Relaxed crystal structures

Ba5Nb2O10 (Cmc21), relaxed in r2SCANh:
{"group": "Cmc2_1", "cell": {"a": 6.036, "b": 10.582, "c": 18.157}, "sites": [["Ba", "4a", 0, -0.0051, 0], ["Ba", "4a", 0, 0.0036, 0.2699], ["Ba", "4a", 0, 0.3113, 0.6572], ["Ba", "4a", 0, 0.3247, 0.8838], ["Ba", "4a", 0, 0.3472, 0.1124], ["Nb", "4a", 0, 0.3411, 0.4664], ["Nb", "4a", 0, 0.3354, 0.3053], ["O", "4a", 0, 0.071, 0.6359], ["O", "4a", 0, 0.1935, 0.3967], ["O", "4a", 0, 0.4767, 0.2434], ["O", "4a", 0, 0.5123, 0.5033], ["O", "8b", 0.2211, 0.4072, 0.3808], ["O", "8b", 0.2287, 0.2377, 0.2602], ["O", "8b", 0.2393, 0.2846, 0.5245]]}

Sr5Ta2O10 (Cmc21), relaxed in r2SCANh:
{"group": "Cmc2_1", "cell": {"a": 5.827, "b": 10.371, "c": 17.292}, "sites": [["Sr", "4a", 0, -0.0163, 0], ["Sr", "4a", 0, -0.0028, 0.2602], ["Sr", "4a", 0, 0.3231, 0.6575], ["Sr", "4a", 0, 0.3102, 0.8767], ["Sr", "4a", 0, 0.3297, 0.1022], ["Ta", "4a", 0, 0.3622, 0.4665], ["Ta", "4a", 0, 0.3233, 0.2995], ["O", "4a", 0, 0.0931, 0.631], ["O", "4a", 0, 0.1994, 0.4053], ["O", "4a", 0, 0.4531, 0.2248], ["O", "4a", 0, 0.5453, 0.489], ["O", "8b", 0.2323, 0.4071, 0.3725], ["O", "8b", 0.232, 0.2104, 0.2598], ["O", "8b", 0.2437, 0.3226, 0.534]]}

Sr5Nb2O10 (Cmc21), relaxed in r2SCANh:
{"group": "Cmc2_1", "cell": {"a": 5.811, "b": 10.372, "c": 17.295}, "sites": [["Sr", "4a", 0, -0.0142, 0], ["Sr", "4a", 0, -0.0001, 0.2615], ["Sr", "4a", 0, 0.32, 0.6587], ["Sr", "4a", 0, 0.3095, 0.8774], ["Sr", "4a", 0, 0.3333, 0.1029], ["Nb", "4a", 0, 0.359, 0.4682], ["Nb", "4a", 0, 0.3269, 0.3], ["O", "4a", 0, 0.091, 0.6316], ["O", "4a", 0, 0.1988, 0.4071], ["O", "4a", 0, 0.456, 0.2256], ["O", "4a", 0, 0.5432, 0.4892], ["O", "8b", 0.2341, 0.4065, 0.3731], ["O", "8b", 0.2309, 0.2119, 0.2609], ["O", "8b", 0.2442, 0.3211, 0.5354]]}

Ba5Ta2O10 (Cmc21), relaxed in r2SCANh:
{"group": "Cmc2_1", "cell": {"a": 6.051, "b": 10.578, "c": 18.159}, "sites": [["Ba", "4a", 0, -0.0069, 0], ["Ba", "4a", 0, 0.0009, 0.2685], ["Ba", "4a", 0, 0.314, 0.6563], ["Ba", "4a", 0, 0.3257, 0.8832], ["Ba", "4a", 0, 0.3439, 0.1118], ["Ta", "4a", 0, 0.3437, 0.4652], ["Ta", "4a", 0, 0.3323, 0.3048], ["O", "4a", 0, 0.0719, 0.6351], ["O", "4a", 0, 0.1944, 0.395], ["O", "4a", 0, 0.4745, 0.2427], ["O", "4a", 0, 0.5137, 0.5034], ["O", "8b", 0.2192, 0.4076, 0.3804], ["O", "8b", 0.2298, 0.2367, 0.2591], ["O", "8b", 0.2386, 0.2853, 0.5233]]}

Ra5Nb2O10 (Cmc21), relaxed in r2SCANh:
{"group": "Cmc2_1", "cell": {"a": 6.16, "b": 10.79, "c": 18.542}, "sites": [["Ra", "4a", 0, -0.0014, 0], ["Ra", "4a", 0, 0.0037, 0.2733], ["Ra", "4a", 0, 0.3102, 0.6584], ["Ra", "4a", 0, 0.329, 0.8862], ["Ra", "4a", 0, 0.351, 0.1144], ["Nb", "4a", 0, 0.3344, 0.4663], ["Nb", "4a", 0, 0.3366, 0.3078], ["O", "4a", 0, 0.0686, 0.6373], ["O", "4a", 0, 0.1931, 0.3943], ["O", "4a", 0, 0.4807, 0.251], ["O", "4a", 0, 0.498, 0.5081], ["O", "8b", 0.2155, 0.4043, 0.3838], ["O", "8b", 0.2261, 0.2459, 0.2611], ["O", "8b", 0.236, 0.2727, 0.5208]]}

Sr5Ta2O10 (P21), relaxed in r2SCANh:
{"group": "P2_1", "cell": {"a": 5.907, "b": 17.274, "c": 5.949, "beta": 120.35}, "sites": [["Sr", "2a", -0.0341, 0, -0.022], ["Sr", "2a", -0.0135, 0.2606, -0.0157], ["Sr", "2a", 0.6439, 0.6569, 0.3121], ["Sr", "2a", 0.6513, 0.8727, 0.3436], ["Sr", "2a", 0.6581, 0.1037, 0.3742], ["Ta", "2a", 0.7229, 0.466, 0.3472], ["Ta", "2a", 0.6479, 0.2986, 0.3012], ["O", "2a", 0.1737, 0.6311, 0.1645], ["O", "2a", 0.4013, 0.4018, 0.2321], ["O", "2a", 0.9076, 0.2235, 0.3815], ["O", "2a", 0.0865, 0.4898, 0.4781], ["O", "2a", 0.869, 0.3692, 0.6135], ["O", "2a", 0.7781, 0.3743, 0.1235], ["O", "2a", 0.4582, 0.2536, 0.4509], ["O", "2a", 0.3942, 0.2622, -0.0403], ["O", "2a", 0.6815, 0.5345, 0.5712], ["O", "2a", 0.5907, 0.5319, 0.0551]]}
